Relaxed structures: P42/mnm MgF2(110) on R-3m RbNdO2(0001)

5 cells of MgF2(110) on 8 of RbNdO2(0001), with [1-10] along [1-100]; the film is strained by −3.0% and −4.0% in the plane and +1.5% along its normal. The learned potential PET-MAD placed the film on the substrate, for up to three pairs of terminations. DFT then relaxed up to 6 Å on each side of the interface, with the rest of the substrate held and the rest of the film rigid, and the same atoms of each slab alone.

The interface (120 F, 60 Mg, 24 Nd, 48 O and 24 Rb atoms), relaxed in r2SCAN+rVV10:
276
Lattice="-5.4508 -3.147 0 7.2678 -12.5882 0 0 0 56" pbc="T T F"
Rb 3.429 -12.706 7.357
Rb 1.612 -9.559 7.357
Rb -0.205 -6.412 7.357
Rb -2.022 -3.265 7.357
O 5.334 -13.702 9.151
O 3.517 -10.555 9.151
O 1.7 -7.408 9.151
O -0.117 -4.261 9.151
O 1.867 -13.606 9.345
O 0.05 -10.459 9.345
O -1.767 -7.312 9.345
O -3.584 -4.165 9.345
Nd 5.443 -11.54 10.298
Nd 3.626 -8.392 10.298
Nd 1.809 -5.245 10.298
Nd -0.008 -2.098 10.298
Nd 3.615 -14.693 10.559
Nd 1.798 -11.546 10.559
Nd -0.019 -8.399 10.559
Nd -1.836 -5.252 10.559
O 5.381 -9.48 11.642
O 3.564 -6.333 11.642
O 1.747 -3.186 11.642
O -0.07 -0.039 11.642
O 3.671 -12.563 11.736
O 1.855 -9.416 11.736
O 0.038 -6.269 11.736
O -1.779 -3.122 11.736
Rb 1.817 -13.637 13.708
Rb 0 -10.49 13.708
Rb 3.634 -10.49 13.708
Rb -1.817 -7.343 13.708
Rb 1.817 -7.343 13.708
Rb -3.634 -4.196 13.708
Rb 0 -4.196 13.708
Rb -1.817 -1.049 13.708
O 1.817 -11.539 15.773
O 5.451 -11.539 15.773
O 0 -8.392 15.773
O 3.634 -8.392 15.773
O -1.817 -5.245 15.773
O 1.817 -5.245 15.773
O -3.634 -2.098 15.773
O 0 -2.098 15.773
Nd 3.634 -12.588 16.967
Nd 1.817 -9.441 16.967
Nd 5.451 -9.441 16.967
Nd 0 -6.294 16.967
Nd 3.634 -6.294 16.967
Nd -1.817 -3.147 16.967
Nd 1.817 -3.147 16.967
Nd 0 0 16.967
O 1.817 -13.637 18.161
O 0 -10.49 18.161
O 3.634 -10.49 18.161
O -1.817 -7.343 18.161
O 1.817 -7.343 18.161
O -3.634 -4.196 18.161
O 0 -4.196 18.161
O -1.817 -1.049 18.161
Rb 1.817 -11.539 20.227
Rb 5.451 -11.539 20.227
Rb 0 -8.392 20.227
Rb 3.634 -8.392 20.227
Rb -1.817 -5.245 20.227
Rb 1.817 -5.245 20.227
Rb -3.634 -2.098 20.227
Rb 0 -2.098 20.227
O 0.058 -12.555 22.334
O 3.599 -12.609 22.251
O 1.782 -9.462 22.251
O -1.758 -9.41 22.334
O -3.574 -6.261 22.334
O -0.034 -6.316 22.252
O -1.851 -3.169 22.253
O -5.39 -3.114 22.334
Nd 3.649 -10.481 23.393
Nd 1.833 -7.337 23.394
Nd 0.017 -4.19 23.394
Nd -1.801 -1.041 23.394
Nd 1.812 -13.641 23.602
Nd -0.005 -10.495 23.605
Nd -1.821 -7.349 23.603
Nd -3.639 -4.201 23.601
O 5.395 -11.572 24.586
O 3.576 -8.427 24.593
O 1.761 -5.281 24.589
O -0.055 -2.132 24.585
O 3.735 -14.624 24.744
O 1.917 -11.478 24.741
O 0.103 -8.338 24.742
O -1.711 -5.192 24.742
Rb 3.79 -12.48 26.494
Rb 1.982 -9.345 26.514
Rb 0.174 -6.216 26.501
Rb -1.661 -3.063 26.487
F 2.734 -10.498 29.338
F 1.279 -7.973 29.334
F 4.184 -13.021 29.366
F -0.177 -5.451 29.36
F -1.629 -2.94 29.384
F 5.22 -10.737 30.499
Mg 2.081 -9.191 30.536
F 3.765 -8.22 30.496
Mg 0.63 -6.675 30.546
F 2.311 -5.701 30.502
F 0.859 -3.183 30.513
F -0.593 -0.665 30.506
Mg 3.535 -11.706 30.55
Mg -0.822 -4.157 30.57
Mg -2.278 -1.635 30.573
F 1.866 -12.67 30.737
F 0.412 -10.155 30.723
F -1.04 -7.639 30.726
F -2.495 -5.12 30.734
F -3.948 -2.601 30.75
Mg 1.531 -14.543 30.832
Mg 0.075 -12.027 30.829
Mg -1.378 -9.511 30.828
Mg -2.829 -6.992 30.831
Mg -4.283 -4.473 30.834
F 4.326 -12.924 31.992
F 2.868 -10.41 31.977
F 1.416 -7.9 31.975
F -0.033 -5.384 31.989
F -1.484 -2.859 32
F 1.472 -14.578 32.749
F 0.02 -12.059 32.746
F -1.432 -9.543 32.746
F -2.885 -7.026 32.748
F -4.341 -4.509 32.751
Mg 4.247 -12.975 33.983
F 2.425 -12.348 33.984
Mg 2.793 -10.458 33.975
F 0.972 -9.832 33.982
Mg 1.34 -7.942 33.974
F -0.48 -7.316 33.985
Mg -0.113 -5.425 33.981
F -1.934 -4.797 33.987
Mg -1.567 -2.906 33.987
F -3.388 -2.278 33.987
Mg 0.785 -13.296 34.075
F 4.598 -11.093 34.068
Mg -0.668 -10.779 34.075
F 3.145 -8.577 34.064
Mg -2.121 -8.262 34.075
F 1.693 -6.061 34.065
Mg -3.575 -5.744 34.076
F 0.24 -3.544 34.068
Mg -5.029 -3.226 34.076
F -1.215 -1.024 34.07
F 1.523 -14.55 35.362
F 0.07 -12.032 35.362
F -1.384 -9.514 35.362
F -2.837 -6.997 35.362
F -4.291 -4.479 35.362
F 4.246 -12.977 36.024
F 2.792 -10.459 36.024
F 1.339 -7.942 36.024
F -0.115 -5.424 36.024
F -1.568 -2.906 36.024
Mg 1.521 -14.55 37.339
F 1.879 -12.663 37.34
Mg 0.068 -12.032 37.339
Mg 3.52 -11.718 37.339
F 5.161 -10.773 37.339
F 0.426 -10.145 37.34
Mg -1.386 -9.515 37.339
Mg 2.067 -9.2 37.339
F 3.708 -8.255 37.339
F -1.028 -7.627 37.34
Mg -2.839 -6.997 37.339
Mg 0.613 -6.682 37.339
F 2.254 -5.738 37.339
F -2.481 -5.11 37.34
Mg -4.293 -4.479 37.339
Mg -0.84 -4.165 37.339
F 0.801 -3.22 37.339
F -3.935 -2.592 37.34
Mg -2.294 -1.647 37.339
F -0.653 -0.702 37.339
F 4.249 -12.976 38.654
F 2.795 -10.459 38.654
F 1.341 -7.941 38.654
F -0.112 -5.423 38.654
F -1.566 -2.906 38.654
F 1.521 -14.55 39.317
F 0.067 -12.033 39.317
F -1.387 -9.515 39.317
F -2.84 -6.998 39.317
F -4.294 -4.48 39.317
Mg 0.795 -13.291 40.631
Mg 4.247 -12.976 40.632
F 2.436 -12.347 40.631
F 4.605 -11.089 40.632
Mg -0.658 -10.774 40.631
Mg 2.793 -10.459 40.632
F 0.982 -9.829 40.631
F 3.151 -8.572 40.632
Mg -2.112 -8.256 40.631
Mg 1.34 -7.941 40.632
F -0.471 -7.311 40.631
F 1.698 -6.054 40.632
Mg -3.566 -5.738 40.631
Mg -0.114 -5.423 40.632
F -1.925 -4.794 40.631
F 0.244 -3.536 40.632
Mg -5.019 -3.221 40.631
Mg -1.567 -2.906 40.632
F -3.378 -2.276 40.631
F -1.21 -1.019 40.632
F 1.523 -14.55 41.947
F 0.07 -12.032 41.947
F -1.384 -9.514 41.947
F -2.837 -6.997 41.947
F -4.291 -4.479 41.947
F 4.246 -12.977 42.609
F 2.792 -10.459 42.609
F 1.339 -7.942 42.609
F -0.115 -5.424 42.609
F -1.568 -2.906 42.609
F 1.882 -12.664 43.947
Mg 3.52 -11.718 43.884
F 5.158 -10.773 43.946
F 0.429 -10.146 43.947
Mg 2.066 -9.2 43.884
F 3.704 -8.255 43.946
F -1.025 -7.629 43.947
Mg 0.613 -6.683 43.884
F 2.251 -5.738 43.946
F -2.478 -5.111 43.947
Mg -0.841 -4.165 43.884
F 0.797 -3.22 43.946
F -3.932 -2.594 43.947
Mg -2.294 -1.647 43.884
F -0.657 -0.702 43.946
Mg 1.521 -14.55 43.99
Mg 0.067 -12.033 43.99
Mg -1.386 -9.515 43.99
Mg -2.84 -6.998 43.99
Mg -4.293 -4.48 43.99
F 4.247 -12.977 45.209
F 2.793 -10.46 45.209
F 1.34 -7.942 45.209
F -0.114 -5.424 45.209
F -1.567 -2.907 45.209
F 1.52 -14.55 45.98
F 0.067 -12.032 45.98
F -1.387 -9.514 45.98
F -2.84 -6.997 45.98
F -4.294 -4.479 45.98
Mg 4.245 -12.979 47.108
Mg 2.792 -10.461 47.108
Mg 1.338 -7.943 47.108
Mg -0.115 -5.426 47.108
Mg -1.569 -2.908 47.108
Mg 0.793 -13.29 47.418
F 2.475 -12.323 47.358
F 4.564 -11.116 47.36
Mg -0.661 -10.772 47.418
F 1.021 -9.806 47.358
F 3.111 -8.598 47.36
Mg -2.114 -8.255 47.418
F -0.432 -7.288 47.358
F 1.657 -6.081 47.36
Mg -3.568 -5.737 47.418
F -1.886 -4.77 47.358
F 0.204 -3.563 47.36
Mg -5.021 -3.219 47.418
F -3.34 -2.253 47.358
F -1.25 -1.045 47.36
F 1.52 -14.548 48.61
F 0.067 -12.03 48.61
F -1.387 -9.513 48.61
F -2.84 -6.995 48.61
F -4.294 -4.477 48.61

The strained slab of P42/mnm MgF2(110) alone (120 F and 60 Mg atoms), relaxed in r2SCAN+rVV10:
180
Lattice="-5.4508 -3.147 0 7.2678 -12.5882 0 0 0 33.6" pbc="T T F"
F 4.114 -13.053 7.184
F 2.661 -10.536 7.184
F 1.207 -8.018 7.184
F -0.246 -5.5 7.184
F -1.7 -2.983 7.184
F 5.253 -10.717 8.213
F 3.8 -8.2 8.213
F 2.346 -5.683 8.213
F 0.892 -3.164 8.214
F -0.561 -0.647 8.213
Mg 3.552 -11.699 8.349
Mg 2.099 -9.182 8.35
Mg 0.645 -6.664 8.349
Mg -0.809 -4.146 8.349
Mg -2.262 -1.629 8.349
Mg 1.545 -14.537 8.652
F 1.884 -12.663 8.662
Mg 0.092 -12.019 8.652
F 0.43 -10.145 8.662
Mg -1.362 -9.502 8.652
F -1.024 -7.628 8.662
Mg -2.816 -6.984 8.652
F -2.477 -5.11 8.662
Mg -4.269 -4.466 8.652
F -3.931 -2.592 8.662
F 4.404 -12.886 9.788
F 2.951 -10.368 9.788
F 1.496 -7.851 9.788
F 0.043 -5.333 9.788
F -1.409 -2.815 9.788
F 1.434 -14.601 10.559
F -0.02 -12.084 10.559
F -1.473 -9.566 10.559
F -2.927 -7.048 10.559
F -4.38 -4.531 10.559
Mg 4.253 -12.974 11.776
F 2.424 -12.351 11.751
Mg 2.799 -10.456 11.776
F 0.971 -9.833 11.751
Mg 1.345 -7.938 11.776
F -0.483 -7.316 11.751
Mg -0.108 -5.421 11.776
F -1.936 -4.798 11.751
Mg -1.562 -2.903 11.776
F -3.39 -2.28 11.751
Mg 0.782 -13.299 11.881
F 4.597 -11.096 11.903
Mg -0.671 -10.782 11.88
F 3.143 -8.579 11.903
Mg -2.125 -8.264 11.881
F 1.69 -6.061 11.903
Mg -3.579 -5.746 11.881
F 0.236 -3.543 11.903
Mg -5.032 -3.229 11.88
F -1.217 -1.026 11.903
F 1.529 -14.547 13.164
F 0.075 -12.029 13.164
F -1.379 -9.512 13.164
F -2.832 -6.994 13.164
F -4.286 -4.476 13.164
F 4.251 -12.974 13.826
F 2.798 -10.457 13.826
F 1.344 -7.939 13.826
F -0.109 -5.421 13.826
F -1.563 -2.904 13.826
Mg 1.527 -14.547 15.141
F 1.884 -12.66 15.142
Mg 0.073 -12.03 15.141
Mg 3.526 -11.715 15.141
F 5.167 -10.77 15.14
F 0.431 -10.142 15.142
Mg -1.38 -9.512 15.141
Mg 2.072 -9.197 15.141
F 3.713 -8.252 15.14
F -1.023 -7.625 15.142
Mg -2.834 -6.994 15.141
Mg 0.619 -6.679 15.141
F 2.26 -5.735 15.14
F -2.476 -5.107 15.142
Mg -4.287 -4.477 15.141
Mg -0.835 -4.162 15.141
F 0.806 -3.217 15.14
F -3.93 -2.589 15.142
Mg -2.288 -1.644 15.141
F -0.648 -0.7 15.14
F 4.254 -12.973 16.456
F 2.8 -10.456 16.456
F 1.347 -7.938 16.456
F -0.107 -5.42 16.456
F -1.56 -2.903 16.456
F 1.526 -14.548 17.118
F 0.072 -12.03 17.118
F -1.381 -9.512 17.118
F -2.835 -6.995 17.118
F -4.288 -4.477 17.118
Mg 0.8 -13.288 18.433
Mg 4.252 -12.974 18.433
F 2.441 -12.344 18.433
F 4.61 -11.086 18.434
Mg -0.653 -10.771 18.433
Mg 2.799 -10.456 18.433
F 0.988 -9.826 18.433
F 3.156 -8.569 18.434
Mg -2.107 -8.253 18.433
Mg 1.345 -7.938 18.433
F -0.466 -7.308 18.433
F 1.703 -6.051 18.434
Mg -3.56 -5.735 18.433
Mg -0.108 -5.421 18.433
F -1.919 -4.791 18.433
F 0.249 -3.534 18.434
Mg -5.014 -3.218 18.433
Mg -1.562 -2.903 18.433
F -3.373 -2.273 18.433
F -1.204 -1.016 18.434
F 1.529 -14.547 19.748
F 0.075 -12.029 19.748
F -1.379 -9.512 19.748
F -2.832 -6.994 19.748
F -4.286 -4.476 19.748
F 4.251 -12.974 20.411
F 2.798 -10.457 20.411
F 1.344 -7.939 20.411
F -0.109 -5.421 20.411
F -1.563 -2.904 20.411
F 1.888 -12.661 21.749
Mg 3.525 -11.715 21.686
F 5.163 -10.77 21.748
F 0.434 -10.143 21.749
Mg 2.072 -9.197 21.686
F 3.709 -8.252 21.748
F -1.019 -7.626 21.749
Mg 0.618 -6.68 21.686
F 2.256 -5.735 21.748
F -2.473 -5.108 21.749
Mg -0.835 -4.162 21.686
F 0.802 -3.217 21.748
F -3.926 -2.591 21.749
Mg -2.289 -1.644 21.686
F -0.651 -0.7 21.748
Mg 1.526 -14.548 21.792
Mg 0.073 -12.03 21.792
Mg -1.381 -9.512 21.792
Mg -2.834 -6.995 21.792
Mg -4.288 -4.477 21.792
F 4.252 -12.974 23.011
F 2.799 -10.457 23.011
F 1.345 -7.939 23.011
F -0.109 -5.421 23.011
F -1.562 -2.904 23.011
F 1.526 -14.547 23.782
F 0.072 -12.029 23.782
F -1.382 -9.511 23.782
F -2.835 -6.994 23.782
F -4.289 -4.476 23.782
Mg 4.251 -12.976 24.91
Mg 2.797 -10.458 24.91
Mg 1.343 -7.941 24.91
Mg -0.11 -5.423 24.91
Mg -1.564 -2.905 24.91
Mg 0.798 -13.287 25.22
F 2.48 -12.32 25.16
F 4.57 -11.113 25.162
Mg -0.655 -10.769 25.22
F 1.026 -9.803 25.16
F 3.116 -8.595 25.162
Mg -2.109 -8.252 25.22
F -0.427 -7.285 25.16
F 1.663 -6.078 25.162
Mg -3.562 -5.734 25.22
F -1.881 -4.768 25.16
F 0.209 -3.56 25.162
Mg -5.016 -3.216 25.22
F -3.334 -2.25 25.16
F -1.244 -1.043 25.162
F 1.526 -14.545 26.412
F 0.072 -12.027 26.412
F -1.381 -9.51 26.412
F -2.835 -6.992 26.412
F -4.288 -4.475 26.412
